Relaxed structures: amorphous Al82Hf18 oxynitride with 48% N

A learned potential made each cell by melting and quenching, and DFT then relaxed it at 0 K.

A cell of the glass, with its volume free (Al34Hf8N26O28), relaxed in r2SCAN+rVV10:
96
Lattice="10.3294 0 0 0 10.3294 0 0 0 10.3294" pbc="T T T"
O 4.555 6.58 0.115
O 7.89 5.722 0.244
Al 3.637 8.095 0.316
O 0.968 2.116 0.521
Hf 6.96 3.633 0.469
O 6.249 1.8 0.907
O 10.133 7.001 0.93
Al 9.615 2.029 0.952
Al 9.624 5.161 1.149
Al 4.145 5.005 1.177
N 3.805 1.377 1.356
Hf 8.016 7.632 1.4
O 1.357 9.605 1.383
Al 2.281 2.405 1.612
N 8.702 3.579 1.619
O 6.713 9.065 1.726
O 2.596 4.128 1.804
N 5.642 4.123 1.948
O 3.772 8.843 1.999
Al 2.825 0.015 2.138
Al 0.513 8.171 2.208
Al 5.215 2.29 2.391
N 9.228 1.164 2.544
O 0.095 5.301 2.829
N 4.042 6.032 2.777
N 9.195 8.6 2.91
N 7.57 6.348 2.988
Hf 7.625 10.207 2.987
Al 8.207 2.646 3.183
N 1.943 1.237 3.276
Al 5.821 5.464 3.281
Al 3.681 7.697 3.306
N 6.647 1.671 3.528
Hf 2.085 5.317 3.473
N 1.768 7.624 3.479
Al 0.241 0.764 3.651
Al 8.961 5.273 3.876
O 4.268 2.589 4.094
Al 8.269 7.633 4.299
N 8.66 3.651 4.63
Al 2.665 2.194 4.728
O 4.741 7.977 4.752
N 7.455 9.213 4.882
Al 5.652 1.958 5.032
N 1.648 3.788 4.974
N 5.827 5.304 5.12
O 2.783 6.208 5.254
Al 1.705 7.876 5.322
N 10.144 0.905 5.45
O 4.926 0.423 5.545
N 8.806 6.254 5.477
Al 5.77 9.191 5.563
Al 4.558 6.428 5.781
Hf 10.185 2.969 5.911
N 0.044 8.606 5.937
Al 8.933 9.821 5.916
Hf 7.355 4.57 6.243
O 2.447 1.194 6.292
O 6.633 2.528 6.365
N 2.613 8.954 6.597
Al 1.114 10.105 6.592
Hf 2.392 4.732 6.824
Al 9.914 6.982 6.769
Al 3.885 0.019 6.981
O 4.055 3.666 6.981
O 5.326 9.045 7.268
N 8.889 3.576 7.415
N 1.174 6.325 7.495
N 3.923 6.407 7.516
N 8.327 10.196 7.548
N 1.219 3.225 7.777
Al 2.562 7.573 7.865
Hf 7.673 1.756 8.037
Al 2.158 1.73 8.117
O 6.544 5.669 8.084
O 1.154 0.253 8.412
Al 4.659 3 8.447
N 9.272 7.269 8.455
N 3.898 1.323 8.572
Al 10.094 3.529 8.822
Al 8.71 9.003 8.817
O 6.366 3.131 8.898
Al 4.869 5.762 8.856
Al 5.956 9.245 8.859
Al 7.748 6.502 8.99
O 6.401 0.556 9.143
Al 0.505 6.642 9.344
O 7.154 8.138 9.523
O 8.952 2.298 9.642
N 1.995 7.954 9.642
O 4.275 4.27 9.714
O 0.116 4.91 9.903
O 4.572 9.373 9.927
Al 0.972 9.578 9.936
Al 4.912 0.862 10.221
O 9.569 9.519 10.213

A cell of the glass, with its volume free (Al36Hf7N26O29), relaxed in r2SCAN+rVV10:
98
Lattice="10.4598 0 0 0 10.4598 0 0 0 10.4598" pbc="T T T"
Al 1.893 9.134 0.213
O 6.209 10.222 0.158
N 10.131 2.833 0.261
Hf 4.882 3.404 0.359
O 3.762 8.903 0.513
Al 1.334 3.718 0.585
O 0.754 5.486 0.623
N 6.888 2.286 0.75
Al 9.375 8.95 0.778
O 3.078 4.237 0.972
N 0.599 8.142 1.081
Hf 8.488 3.534 1.164
N 8.077 5.582 1.174
O 2.094 0.115 1.295
N 4.145 1.634 1.336
Al 6.252 6.038 1.49
Al 5.865 0.959 1.718
N 5.379 4.569 1.995
Al 0.991 6.597 2.041
N 8.42 8.679 2.327
O 1.411 2.877 2.371
Al 3.539 4.944 2.528
Al 8.483 6.827 2.466
Hf 3.536 9.738 2.534
O 5.594 9.851 2.716
Al 3.036 2.236 2.781
N 2.499 6.314 2.936
O 6.656 6.937 2.961
O 8.899 3.287 3.12
O 10.175 0.647 3.151
Al -0.001 2.317 3.308
O 10.02 6.364 3.268
O 6.079 1.86 3.382
Al 6.758 8.692 3.488
Al 5.705 3.604 3.565
Al 9.255 9.769 3.562
O 3.081 0.834 3.812
N 3.796 3.56 3.833
N 3.313 8.769 4.243
O 7.682 10.12 4.365
Al 2.886 7.058 4.542
Al 6.482 0.878 4.778
Al 8.457 3.498 4.94
N 6.697 4.433 4.917
Al 10.372 6.926 4.906
O 9.778 8.646 4.854
O 10.348 2.808 5.03
O 4.295 6.08 5.136
Al 6.088 6.195 5.33
N 6.586 7.971 5.315
O 7.687 1.96 5.552
Hf 3.323 10.307 5.613
Hf 3.805 4.182 5.741
N 1.483 6.706 5.79
Al 8.312 8.333 5.892
N 5.359 0.183 6.164
O 9.054 6.693 6.153
Al 0.835 2.53 6.493
N 2.22 1.301 6.676
O 8.736 4.06 6.656
Al 6.024 8.985 6.842
N 2.098 3.872 6.901
N 4.812 2.983 7.007
N 2.393 9.09 7.031
Hf 8.462 0.99 7.114
O 6.022 5.837 7.126
Al 0.963 7.879 7.239
N 7.812 9.43 7.312
Al 1.859 5.58 7.355
Hf 6.719 3.953 7.456
Al 9.284 5.522 7.513
O 10.373 9.227 7.636
Al 1.255 0.048 7.67
Al 5.362 1.343 7.658
N 10.285 1.554 7.78
Al 3.036 2.506 7.948
O 3.423 6.237 8.04
N 0.383 6.201 8.191
Al 3.312 8.073 8.196
N 7.058 1.782 8.331
N 5.091 8.354 8.319
O 8.029 5.216 8.729
Al 5.193 6.273 8.672
Al 8.958 9.096 8.701
O 4.112 1.232 8.925
O 5.463 4.461 9.205
O 1.886 7.947 9.306
O 1.487 0.195 9.478
Al 10.364 1.353 9.666
O 2.301 2.713 9.677
N 9.081 7.696 9.813
Al 0.422 6.895 9.933
N 9.043 0.021 10.004
Al 7.388 0.955 10.002
Al 7.825 6.42 9.998
Al 5.365 8.705 10.152
N 6.013 6.937 10.343
Al 2.936 1.112 10.394

A cell of the glass, with its volume free (Al35Hf8N27O28), relaxed in r2SCAN+rVV10:
98
Lattice="10.4425 0 0 0 10.4425 0 0 0 10.4425" pbc="T T T"
N 1.969 8.739 0.106
Al 3.84 8.574 0.228
Al 1.516 6.961 0.272
Al 6.767 4.11 0.558
N 5.959 2.366 0.679
N 7.432 9.934 0.848
O 1.432 1.202 0.94
O 5.316 5.103 0.944
Al 5.934 0.52 0.979
Al 6.731 8.185 1.045
N 2.863 6.056 1.209
Al 8.925 6.055 1.249
Al 1.426 9.948 1.385
N 0.75 3.647 1.616
O 0.272 6.572 1.611
N 4.921 8.119 1.65
O 3.51 3.118 1.748
N 8.203 4.384 1.694
O 9.167 1.457 1.774
Al 4.523 6.309 2.05
N 7.949 7.33 2.008
Al 2 2.377 2.121
Al 1.453 5.279 2.124
Al 8.791 10.197 2.062
O 10.402 9.374 2.186
Al 5.053 2.479 2.307
N 5.221 0.627 2.689
Hf 9.409 3.14 2.689
O 2.554 9.532 2.701
Al 4.318 9.386 2.966
Hf 0.879 8.006 3.578
Al 8.112 7.741 3.74
N 8.057 9.706 3.715
O 1.787 2.2 3.829
O 5.635 3.357 3.753
N 1.774 5.716 3.812
N 4.695 6.102 3.902
Al 6.415 0.059 4.042
O 9.36 1.692 4.415
Al 6.081 4.991 4.44
N 5.275 9.073 4.554
N 9.743 7.414 4.711
N 9.911 4.254 4.8
Al 9.328 10.431 4.813
Al 3.173 6.367 4.948
N 7.255 6.412 4.861
O 2.455 7.975 4.86
Hf 1.578 4.1 4.962
N 0.622 9.829 5.04
Al 1.656 0.983 5.086
Al 5.565 7.348 5.087
Al 5.185 2.735 5.431
Al 9.029 5.794 5.472
N 6.079 1.125 5.583
Al 9.676 2.733 5.781
O 3.47 3.025 5.879
N 3.087 0.322 6.048
Al 4.851 10.169 6.012
O 5.929 4.212 6.114
Al 2.115 9.195 6.075
O 0.937 2.248 6.316
O 2.226 5.424 6.298
O 4.314 7.006 6.369
O 8.706 10.21 6.451
Hf 9.935 8.234 6.694
O 8.332 2.569 6.811
Al 7.422 0.961 6.858
N 9.442 6.087 7.277
N 1.374 8.369 7.54
Hf 2.728 2.189 7.628
N 5.465 9.568 7.617
Al 5.834 4.844 7.807
O 6.518 6.477 7.769
Hf 2.902 6.416 7.923
O 8.589 8.371 8.128
O 4.641 1.821 8.321
Al 5.649 7.926 8.349
N 4.138 4.857 8.516
O 2.54 0.347 8.633
Al 8.402 2.891 8.566
Al 8.106 6.731 8.552
Al 4.33 0.073 8.671
N 7.428 1.203 8.727
Al 10.271 5.197 8.792
Al 1.321 9.539 8.996
N 10.023 3.378 9.103
N 6.91 3.937 9.055
O 4.082 7.688 9.152
Al 6.042 2.308 9.293
N 1.528 5.766 9.331
Hf 8.231 9.895 9.388
O 2.26 2.935 9.497
O 10.182 10.184 9.478
O 6.845 7.94 9.722
O 9.071 6.095 9.906
Al 0.678 2.674 10.349
Hf 3.392 4.481 10.338
O 4.641 10.202 10.371

A cell of the glass, with its volume free (Al38Hf8N28O31), relaxed in r2SCAN+rVV10:
105
Lattice="10.6463 0 0 0 10.6463 0 0 0 10.6463" pbc="T T T"
Al 2.679 4.486 0.134
Al 5.562 5.59 0.256
N 7.003 4.422 0.415
N 1.222 8.186 0.365
O 8.78 8.42 0.448
N 4.435 9.21 0.409
Al 10.351 9.326 0.413
Al 5.505 2.874 0.525
O 4.227 1.544 0.691
O 10.473 4.896 0.868
N 10.139 0.418 1.137
O 2.225 -0.001 1.38
Al 5.008 0.135 1.425
Hf 8.632 4.374 1.511
N 2.327 5.268 1.819
N 5.009 6.331 1.817
N 6.661 0.837 1.896
Al 8.502 0.646 2.034
Al 1.431 7.171 1.981
Al 4.601 8.156 1.989
Al 0.882 4.197 2.22
Al 8.494 8.135 2.182
Al 0.88 0.907 2.312
O 5.327 3.271 2.437
O 8.528 2.531 2.521
O 6.58 8.208 2.518
N 8.254 6.175 2.559
O 2.844 8.016 2.633
O 0.6 2.56 2.806
Al 6.493 6.432 2.922
N 10.531 7.852 2.902
Al 2.74 9.767 2.954
N 4.555 9.886 3.015
Hf 4.109 4.796 3.058
Al 6.618 2.243 3.21
N 8.535 9.802 3.205
N 10.618 4.931 3.67
Al 9.659 6.453 3.769
Hf 6.459 9.851 3.844
N 1.313 10.519 3.815
Hf 9.506 3.188 4.442
O 7.354 3.353 4.443
N 5.679 5.684 4.394
Hf 10.168 9.299 4.504
O 6.236 1.082 4.631
N 2.987 4.328 4.658
Al 1.283 4.858 5.011
O 9.633 1.337 5.104
N 9.208 7.327 5.351
Al 1.909 0.203 5.521
Al 5.104 6.957 5.571
N 6.135 8.602 5.564
O 0.447 3.448 5.666
O 3.558 7.683 5.933
Hf 6.708 4.54 5.962
O 8.804 4.587 6
Al 3.534 3.314 6.075
O 8.701 9.818 6.082
O 3.422 10.231 6.187
Al 6.128 1.507 6.306
Al 7.881 8.304 6.259
N 0.855 9.481 6.298
N 2.404 1.8 6.438
N 1.113 6.112 6.447
Al 1.884 7.845 6.527
N 5.361 3.113 6.608
Al 9.143 0.733 6.66
Al 4.702 9.184 6.653
Al 0.86 2.531 7.044
Hf 9.652 6.096 7.022
O 5.829 6.167 6.963
O 7.616 1.303 7.314
O 5.294 0.368 7.45
O 3.428 4.363 7.553
Al 3.375 0.715 7.673
O 10.435 1.322 7.749
Al 1.935 5.141 7.844
N 8.194 7.591 7.953
O 0.701 3.887 8.155
O 7.473 4.761 8.2
O 4.569 8.591 8.242
Al 0.826 9.723 8.175
O 1.553 8.041 8.296
Al 6.854 6.416 8.354
Al 4.739 3.403 8.562
Al 6.567 0.748 8.716
O 3.689 2.034 8.778
O 10.239 6.024 9.083
N 2.171 0.04 9.204
Al 8.469 8.843 9.317
N 9.997 9.873 9.275
O 6.903 9.778 9.414
N 6.246 2.343 9.485
Al 7.619 3.545 9.504
O 2.024 5.636 9.573
Al 0.961 7.058 9.61
Al 5.451 8.644 9.67
Al 0.031 4.29 9.798
O 6.076 6.948 9.84
Hf 10.523 1.449 9.94
N 9.289 3.032 10.019
Al 2.824 1.596 10.228
N 4.427 4.25 10.298
N 1.49 2.86 10.569
Al 2.604 9.479 10.623

A cell of the glass, with its volume free (Al34Hf8N26O28), relaxed in r2SCAN+rVV10:
96
Lattice="10.2478 0 0 0 10.2478 0 0 0 10.2478" pbc="T T T"
Al 9.312 5.134 0.02
N 2.841 3.065 0.107
N 5.35 10.205 0.241
O 2.813 0.264 0.736
Al 3.976 9.003 0.696
N 8.135 9.084 0.708
Hf 4.197 1.717 0.839
Al 6.909 3.145 0.838
O 0.534 4.016 0.827
O 7.592 1.531 1.036
N 0.247 1.382 1.119
N 5.489 7.327 1.126
O 8.446 4.028 1.193
Al 4.898 5.533 1.215
Hf 1.927 7.119 1.235
O 0.69 8.802 1.409
Al 6.821 10.241 1.372
Al 1.397 0.096 1.816
Al 2.122 4.006 1.81
N 3.161 5.508 2.021
N 5.85 4.059 2.084
Al 9.873 2.828 2.159
Hf 9.214 8.09 2.275
O 0.384 6.471 2.401
N 3.392 8.435 2.398
O 7.891 6.65 2.484
Al 5.245 8.009 2.814
N 3.872 1.827 2.881
N 6.074 9.762 3.011
Hf 7.667 4.794 3.212
N 1.21 3.192 3.3
O 8.842 9.941 3.319
O 8.692 2.947 3.497
N 1.52 0.03 3.726
Al 5.107 3.185 3.849
Al 4.733 0.442 3.889
Al 3.624 5.924 3.856
Al 2.241 1.773 3.988
Al 0.48 6.537 4.15
Al 2.731 8.75 4.106
N 5.224 6.872 4.246
Al 7.363 9.977 4.247
O 9.865 8.018 4.305
O 9.605 5.234 4.524
Al 10.179 9.734 4.502
N 2.217 6.972 4.618
N 6.692 3.956 4.807
N 4.038 4.394 4.769
Al 0.436 3.884 4.892
O 5.08 1.702 5.074
N 4.091 9.461 5.202
Al 7.986 2.754 5.255
O 7.651 1.064 5.355
O 7.105 8.974 5.721
N 2.393 1.887 5.889
O 9.694 2.857 5.992
O 1.637 4.67 6
Al 5.511 4.742 6.001
Hf 5.425 7.837 6.022
Al 3.106 3.584 6.118
N 9.803 9.956 6.296
Al 3.871 0.705 6.366
Al 2.258 6.384 6.382
Al 7.989 10.206 6.703
O 6.549 5.964 6.807
O 3.892 6.745 7.01
Hf 0.929 0.948 7.238
O 7.486 2.933 7.352
N 4.501 3.723 7.384
N 1.14 7.394 7.428
Al 9.927 8.472 7.506
O 5.156 0.961 7.642
O 2.669 10.132 7.594
Al 9.208 3.269 7.692
Al 7.957 6.011 7.888
O 8.459 7.689 7.934
Al 5.842 2.601 7.967
N 9.447 4.937 8.287
O 7.615 0.212 8.41
N 5.66 8.213 8.392
O 2.239 5.092 8.465
Al 0.746 5.94 8.504
Al 1.972 8.767 8.529
N 10.237 2.11 8.668
Al 5.843 10.014 8.726
Al 4.267 7.008 8.772
N 0.367 9.638 8.818
Al 3.618 4.189 8.987
O 4.633 5.474 9.671
O 7.635 5.868 9.733
O 5.755 2.768 9.766
N 2.987 7.918 9.77
Hf 9.269 0.366 9.936
Hf 6.927 7.686 10.016
Al 1.045 2.559 10.108
O 0.314 6.463 10.151

A cell of the glass, with its volume free (Al38Hf8N28O31), relaxed in r2SCAN+rVV10:
105
Lattice="10.5548 0 0 0 10.5548 0 0 0 10.5548" pbc="T T T"
N 9.457 9.055 0.179
Al 3.277 7.408 0.512
Al 6.7 1.038 0.584
Al 3.139 4.573 0.806
O 4.959 4.727 0.89
O 1.703 8.217 0.893
Al 6.237 8.416 0.891
N 2.381 2.959 1.081
O 10.059 3.039 1.179
Al 10.34 7.627 1.232
O 8.457 0.883 1.275
Al 9.465 5.052 1.375
O 1.16 0.671 1.601
N 4.768 7.629 1.631
Hf 3.515 1.251 1.688
O 0.481 5.939 1.675
O 8.785 6.715 1.72
N 5.534 1.727 1.878
Al 8.932 9.72 1.935
O 3.096 5.849 2.047
Al 1.454 9.553 2.092
Al 1.012 2.36 2.294
N 7.29 8.938 2.338
O 8.255 4.217 2.396
Al 4.923 5.771 2.429
N 10.393 8.81 2.711
O 3.175 9.837 2.71
Hf 8.492 2.308 2.829
Al 1.654 6.076 2.998
Al 7.76 7.28 3.01
O 6.552 5.943 3.138
Al 4.447 8.595 3.133
Al 5.416 2.673 3.494
N 2.728 1.76 3.582
O 4.472 4.216 3.567
O 1.472 4.41 3.601
O 8.639 0.219 3.741
N 10.303 2.376 3.751
O 5.329 9.903 3.997
Al 7.507 4.73 4.142
N 1.901 7.385 4.208
Al 7.167 9.668 4.188
N 7.09 2.879 4.279
Al 0.423 8.395 4.403
Al 3.771 0.357 4.455
O 4.598 7.343 4.454
Al 10.128 0.761 4.606
Al 10.535 4.081 4.589
Hf 2.94 3.425 4.726
O 0.879 10.134 4.715
N 9.177 5.241 4.778
N 7.698 7.868 4.808
N 4.659 1.874 5.255
Al 6.106 7.209 5.473
Al 3.16 7.742 5.494
Al 6.51 1.914 5.748
O 6.455 5.465 5.681
N 6.927 0.112 5.948
O 1.067 3.632 5.937
Al 8.85 6.674 5.863
O 10.206 7.919 5.936
N 3.394 9.664 5.854
N 9.944 0.872 6.418
O 3.793 4.176 6.526
Al 5.285 9.785 6.565
Hf 1.6 10.389 6.659
Al 8.491 10.384 6.815
Al 5.532 4.633 6.867
O 2.879 6.91 7.049
N 5.662 8.087 6.972
N 6.275 2.971 7.273
Hf 0.17 2.511 7.415
N 2.198 1.583 7.495
Hf 4.212 2.116 7.474
Al 10.149 7.884 7.745
N 8.959 6.393 7.77
O 4.864 0.272 7.99
O 9.156 3.607 8.023
Hf 2.691 5.063 8.188
N 1.034 9.178 8.192
N 8.888 9.356 8.188
O 4.998 5.644 8.311
Al 7.547 3.193 8.544
O 0.919 6.601 8.546
Al 2.276 7.884 8.464
Al 5.344 7.434 8.597
Al 10.242 5.187 8.651
N 1.112 3.919 8.794
N 3.868 3.365 9.143
Al 7.933 6.101 9.336
Al 10.316 9.993 9.323
N 0.05 1.279 9.383
O 6.967 4.581 9.444
N 3.841 8.295 9.425
Al 7.846 9.003 9.624
Al 4.539 10.03 9.552
Hf 1.982 2.192 9.715
Al 5.241 4.506 9.746
O 7.672 2.044 9.889
N 6.813 7.451 9.852
O 2.964 5.848 10.09
O 9.346 5.362 10.181
O 3.371 0.599 10.301
N 6.251 10.004 10.351
Al 9.374 1.904 10.545
